Relaxed structures: Fm-3m MgO(100) on I-42d AgInTe2(001)

5 cells of MgO(100) on 1 of AgInTe2(001), with [031] along [100]; the film is strained by −1.8% and −1.8% in the plane and +1.3% along its normal. The learned potential PET-MAD placed the film on the substrate, for up to three pairs of terminations. DFT then relaxed up to 6 Å on each side of the interface, with the rest of the substrate held and the rest of the film rigid, and the same atoms of each slab alone.

The strained slab of Fm-3m MgO(100) alone (45 Mg and 45 O atoms), relaxed in r2SCAN+rVV10:
90
Lattice="6.4964 0 0 0 6.4964 0 0 0 30.24" pbc="T T F"
O 5.168 0.536 6.606
Mg 0.621 1.185 6.644
O 2.57 1.835 6.606
Mg 4.519 2.484 6.644
O 6.468 3.134 6.606
Mg 1.92 3.784 6.644
O 3.869 4.433 6.606
Mg 5.818 5.083 6.644
O 1.27 5.733 6.606
Mg 3.219 6.382 6.644
Mg 5.168 0.535 8.749
Mg 2.57 1.835 8.749
Mg 6.468 3.134 8.749
Mg 3.869 4.433 8.749
Mg 1.27 5.733 8.749
O 0.621 1.185 8.756
O 4.519 2.484 8.756
O 1.92 3.784 8.756
O 5.818 5.083 8.756
O 3.219 6.382 8.756
O 5.168 0.535 10.877
Mg 0.621 1.185 10.878
O 2.57 1.835 10.877
Mg 4.519 2.484 10.878
O 6.468 3.134 10.877
Mg 1.92 3.784 10.878
O 3.869 4.433 10.877
Mg 5.818 5.083 10.878
O 1.27 5.732 10.877
Mg 3.219 6.382 10.878
Mg 5.168 0.535 13.002
O 0.621 1.185 13.002
Mg 2.57 1.835 13.002
O 4.519 2.484 13.002
Mg 6.468 3.134 13.002
O 1.92 3.784 13.002
Mg 3.869 4.433 13.002
O 5.818 5.083 13.002
Mg 1.27 5.732 13.002
O 3.219 6.382 13.002
O 5.168 0.535 15.12
Mg 0.621 1.185 15.12
O 2.57 1.835 15.12
Mg 4.519 2.484 15.12
O 6.468 3.134 15.12
Mg 1.92 3.784 15.12
O 3.869 4.433 15.12
Mg 5.818 5.083 15.12
O 1.27 5.732 15.12
Mg 3.219 6.382 15.12
Mg 5.168 0.535 17.239
O 0.621 1.185 17.239
Mg 2.57 1.835 17.239
O 4.519 2.484 17.239
Mg 6.468 3.134 17.239
O 1.92 3.784 17.239
Mg 3.869 4.433 17.239
O 5.818 5.083 17.239
Mg 1.27 5.732 17.239
O 3.219 6.382 17.239
O 5.166 0.536 19.341
O 2.568 1.835 19.341
O 6.466 3.135 19.341
O 3.867 4.434 19.341
O 1.269 5.733 19.341
Mg 0.619 1.186 19.361
Mg 4.517 2.485 19.361
Mg 1.918 3.785 19.361
Mg 5.816 5.084 19.361
Mg 3.217 6.383 19.361
Mg 5.165 0.537 21.475
O 0.618 1.186 21.456
Mg 2.566 1.836 21.475
O 4.515 2.486 21.456
Mg 6.464 3.135 21.475
O 1.917 3.785 21.456
Mg 3.866 4.435 21.475
O 5.815 5.084 21.456
Mg 1.267 5.734 21.475
O 3.216 6.383 21.456
O 5.165 0.537 23.598
Mg 0.617 1.187 23.586
O 2.566 1.836 23.598
Mg 4.515 2.486 23.586
O 6.464 3.136 23.598
Mg 1.916 3.786 23.586
O 3.865 4.435 23.598
Mg 5.814 5.085 23.586
O 1.267 5.734 23.598
Mg 3.216 6.384 23.586
